Relaxed structures: Cmcm YGe3(010) on Fm-3m Ir(110)

2 cells of YGe3(010) on 3 of Ir(110), with [001] along [001]; the film is strained by +1.7% and −1.4% in the plane and +0.0% along its normal. The learned potential PET-MAD placed the film on the substrate, for up to three pairs of terminations. DFT then relaxed up to 6 Å on each side of the interface, with the rest of the substrate held and the rest of the film rigid, and the same atoms of each slab alone.

The interface (24 Ge, 27 Ir and 8 Y atoms), relaxed in r2SCAN+rVV10:
59
Lattice="0 3.8326 0 -8.1302 0 0 0 0 44.8" pbc="T T F"
Ir -8.125 3.831 6.857
Ir -5.415 3.831 6.857
Ir -2.705 3.831 6.857
Ir -6.771 1.916 8.056
Ir -4.061 1.916 8.056
Ir -1.351 1.916 8.056
Ir -8.129 3.832 9.454
Ir -5.418 3.832 9.454
Ir -2.708 3.832 9.454
Ir -6.775 1.916 10.834
Ir -4.065 1.916 10.834
Ir -1.355 1.916 10.834
Ir -5.42 0 12.154
Ir -2.71 0 12.154
Ir 0 0 12.154
Ir -6.775 1.916 13.524
Ir -4.057 1.916 13.526
Ir -1.364 1.916 13.526
Ir -0.017 0 14.878
Ir -5.403 3.832 14.878
Ir -2.711 3.832 14.956
Ir -6.775 1.916 16.186
Ir -4.064 1.916 16.292
Ir -1.356 1.916 16.291
Ir -5.462 0 17.503
Ir -8.089 3.832 17.503
Ir -2.71 0 17.674
Y -4.54 1.916 19.329
Y -0.881 1.916 19.328
Ge -6.776 3.832 19.659
Ge -2.711 3.832 20.338
Ge -6.776 1.916 21.395
Ge -2.71 1.916 21.987
Y -4.798 3.832 22.709
Y -0.623 3.832 22.709
Ge -6.776 0.001 24.93
Ge -2.711 0.001 24.93
Ge -4.741 1.915 24.994
Ge -0.676 1.915 24.994
Ge -6.772 0 27.398
Ge -2.707 0 27.398
Ge -4.743 1.919 27.462
Ge -0.678 1.919 27.462
Y -6.775 1.916 29.699
Y -2.71 1.916 29.699
Ge -4.741 0.001 30.65
Ge -0.676 0.001 30.65
Ge -4.743 1.918 32.259
Ge -0.678 1.918 32.259
Y -6.775 0 33.213
Y -2.71 0 33.213
Ge -6.766 1.916 35.533
Ge -2.701 1.916 35.533
Ge -4.747 3.831 35.467
Ge -0.682 3.831 35.467
Ge -6.781 1.912 38.015
Ge -2.716 1.912 38.015
Ge -4.746 3.83 37.965
Ge -0.681 3.83 37.965

The strained slab of Cmcm YGe3(010) alone (24 Ge and 8 Y atoms), relaxed in r2SCAN+rVV10:
32
Lattice="0 3.8326 0 -8.1302 0 0 0 0 32" pbc="T T F"
Y -4.745 1.913 6.754
Y -0.68 1.913 6.754
Ge -6.778 3.83 7.274
Ge -2.713 3.83 7.275
Ge -6.778 1.914 8.993
Ge -2.713 1.914 8.994
Y -4.746 3.83 9.952
Y -0.68 3.83 9.951
Ge -4.743 1.913 12.222
Ge -0.678 1.913 12.222
Ge -6.778 3.832 12.158
Ge -2.713 3.832 12.158
Ge -6.775 3.831 14.626
Ge -2.71 3.831 14.626
Ge -4.745 1.917 14.69
Ge -0.68 1.917 14.69
Y -6.777 1.914 16.927
Y -2.712 1.914 16.927
Ge -4.744 3.832 17.878
Ge -0.679 3.832 17.878
Ge -4.745 1.916 19.487
Ge -0.68 1.916 19.487
Y -6.777 3.831 20.441
Y -2.712 3.831 20.441
Ge -4.749 3.829 22.695
Ge -0.684 3.829 22.695
Ge -6.768 1.914 22.761
Ge -2.703 1.914 22.761
Ge -6.783 1.91 25.243
Ge -2.718 1.91 25.243
Ge -4.749 3.828 25.193
Ge -0.684 3.828 25.193

The interface (24 Ge, 27 Ir and 8 Y atoms), relaxed in r2SCAN+rVV10:
59
Lattice="0 3.8326 0 -8.1302 0 0 0 0 44.8" pbc="T T F"
Ir -8.125 3.831 6.705
Ir -5.415 3.831 6.705
Ir -2.705 3.831 6.705
Ir -6.771 1.916 7.904
Ir -4.061 1.916 7.904
Ir -1.351 1.916 7.904
Ir -8.129 3.832 9.303
Ir -5.418 3.832 9.303
Ir -2.708 3.832 9.303
Ir -6.775 1.916 10.682
Ir -4.065 1.916 10.682
Ir -1.355 1.916 10.682
Ir -5.42 0 12.003
Ir -2.71 0 12.003
Ir 0 0 12.003
Ir -6.775 1.917 13.364
Ir -4.055 1.916 13.381
Ir -1.365 1.917 13.381
Ir -5.403 0 14.721
Ir -0.016 0 14.721
Ir -2.71 0 14.797
Ir -6.774 1.916 16.029
Ir -4.059 1.916 16.104
Ir -1.36 1.917 16.104
Ir -8.089 0 17.385
Ir -5.459 0 17.386
Ir -2.709 0.001 17.612
Ge -6.774 1.917 18.748
Ge -2.708 1.918 19.348
Ge -4.505 0.003 19.537
Ge -0.91 0.003 19.537
Y -4.73 1.919 21.764
Y -0.679 1.919 21.763
Ge -6.769 0.003 22.677
Ge -2.704 0.003 22.678
Ge -6.769 1.92 24.301
Ge -2.704 1.92 24.301
Y -4.736 0.002 25.255
Y -0.671 0.002 25.255
Ge -6.77 0.003 27.492
Ge -2.705 0.003 27.492
Ge -4.735 1.917 27.556
Ge -0.67 1.917 27.556
Ge -6.766 0.002 29.961
Ge -2.701 0.002 29.961
Ge -4.737 1.92 30.025
Ge -0.672 1.92 30.025
Y -6.769 1.917 32.262
Y -2.704 1.917 32.262
Ge -4.736 0.003 33.213
Ge -0.67 0.003 33.213
Ge -4.736 1.918 34.838
Ge -0.67 1.918 34.838
Y -6.768 0.001 35.683
Y -2.702 0.001 35.683
Ge -4.735 3.809 38.134
Ge -0.67 3.809 38.134
Ge -6.745 1.923 38.165
Ge -2.68 1.923 38.165

The strained slab of Cmcm YGe3(010) alone (24 Ge and 8 Y atoms), relaxed in r2SCAN+rVV10:
32
Lattice="0 3.8326 0 -8.1302 0 0 0 0 32" pbc="T T F"
Ge -5.075 0.01 6.151
Ge -0.303 0.009 6.153
Ge -6.754 1.899 7.007
Ge -2.689 0.124 7.341
Y -4.684 1.933 9.014
Y -0.694 1.933 9.014
Ge -6.754 0.013 9.9
Ge -2.689 0.014 9.979
Ge -6.754 1.926 11.552
Ge -2.689 1.926 11.552
Y -4.721 0.008 12.506
Y -0.656 0.008 12.506
Ge -6.755 0.009 14.743
Ge -2.69 0.009 14.743
Ge -4.72 1.923 14.807
Ge -0.654 1.923 14.807
Ge -6.751 0.008 17.212
Ge -2.686 0.008 17.212
Ge -4.722 1.926 17.276
Ge -0.657 1.926 17.276
Y -6.753 1.923 19.513
Y -2.688 1.923 19.513
Ge -4.72 0.009 20.464
Ge -0.655 0.009 20.464
Ge -4.72 1.924 22.089
Ge -0.655 1.924 22.089
Y -6.752 0.006 22.934
Y -2.687 0.006 22.934
Ge -6.73 1.929 25.416
Ge -2.665 1.929 25.416
Ge -4.72 3.815 25.385
Ge -0.655 3.815 25.385

The interface (24 Ge, 27 Ir and 8 Y atoms), relaxed in r2SCAN+rVV10:
59
Lattice="0 3.8326 0 -8.1302 0 0 0 0 44.8" pbc="T T F"
Ir -8.125 3.831 6.929
Ir -5.415 3.831 6.929
Ir -2.705 3.831 6.929
Ir -6.771 1.916 8.127
Ir -4.061 1.916 8.127
Ir -1.351 1.916 8.127
Ir -8.129 3.832 9.526
Ir -5.418 3.832 9.526
Ir -2.708 3.832 9.526
Ir -6.775 1.916 10.906
Ir -4.065 1.916 10.906
Ir -1.355 1.916 10.906
Ir -5.42 0 12.226
Ir -2.71 0 12.226
Ir 0 0 12.226
Ir -6.769 1.917 13.593
Ir -4.071 1.917 13.593
Ir -1.355 1.92 13.578
Ir -8.11 0.003 14.958
Ir -5.42 0.005 15.007
Ir -2.731 0.003 14.958
Ir -1.355 1.91 16.232
Ir -6.764 1.919 16.31
Ir -4.078 1.918 16.311
Ir -2.67 3.825 17.631
Ir -0.041 3.828 17.631
Ir -5.421 0.016 17.873
Ge -1.351 2.011 18.918
Ge -5.406 2.029 19.473
Ge -7.263 0.372 19.744
Ge -3.562 0.382 19.749
Ge -1.365 1.924 21.656
Ge -5.44 1.996 21.952
Ge -7.499 3.591 22.067
Ge -3.356 3.58 22.069
Y -5.426 0.147 24.213
Y -1.36 0.147 24.213
Ge -7.457 2.065 25.165
Ge -3.392 2.065 25.165
Ge -7.459 0.149 26.773
Ge -3.394 0.149 26.773
Y -5.426 2.064 27.727
Y -1.361 2.064 27.727
Ge -5.424 0.146 30.028
Ge -1.359 0.146 30.028
Ge -7.459 2.065 29.964
Ge -3.394 2.065 29.964
Ge -7.456 2.064 32.433
Ge -3.391 2.064 32.433
Ge -5.426 0.15 32.497
Ge -1.361 0.15 32.497
Y -7.457 0.147 34.702
Y -3.393 0.147 34.702
Ge -5.425 2.066 35.688
Ge -1.36 2.066 35.688
Ge -5.427 0.148 37.414
Ge -1.362 0.148 37.414
Y -7.459 2.067 37.898
Y -3.394 2.067 37.898

The strained slab of Cmcm YGe3(010) alone (24 Ge and 8 Y atoms), relaxed in r2SCAN+rVV10:
32
Lattice="0 3.8326 0 -8.1302 0 0 0 0 32" pbc="T T F"
Ge -7.466 0.129 6.794
Ge -3.401 0.132 6.795
Ge -5.427 2.046 6.756
Ge -1.362 2.046 6.756
Ge -7.455 0.13 9.31
Ge -3.39 0.13 9.31
Ge -5.432 2.047 9.265
Ge -1.368 2.047 9.265
Y -5.425 0.131 11.558
Y -1.36 0.131 11.558
Ge -7.457 2.049 12.509
Ge -3.392 2.049 12.509
Ge -7.458 0.133 14.118
Ge -3.393 0.133 14.118
Y -5.425 2.048 15.072
Y -1.36 2.048 15.072
Ge -7.459 2.049 17.309
Ge -3.394 2.049 17.309
Ge -5.424 0.13 17.373
Ge -1.359 0.13 17.373
Ge -5.426 0.134 19.841
Ge -1.361 0.134 19.841
Ge -7.455 2.048 19.778
Ge -3.39 2.048 19.778
Y -7.457 0.131 22.047
Y -3.392 0.131 22.047
Ge -5.424 2.049 23.032
Ge -1.359 2.049 23.032
Ge -5.427 0.132 24.759
Ge -1.362 0.132 24.759
Y -7.459 2.05 25.243
Y -3.394 2.05 25.243
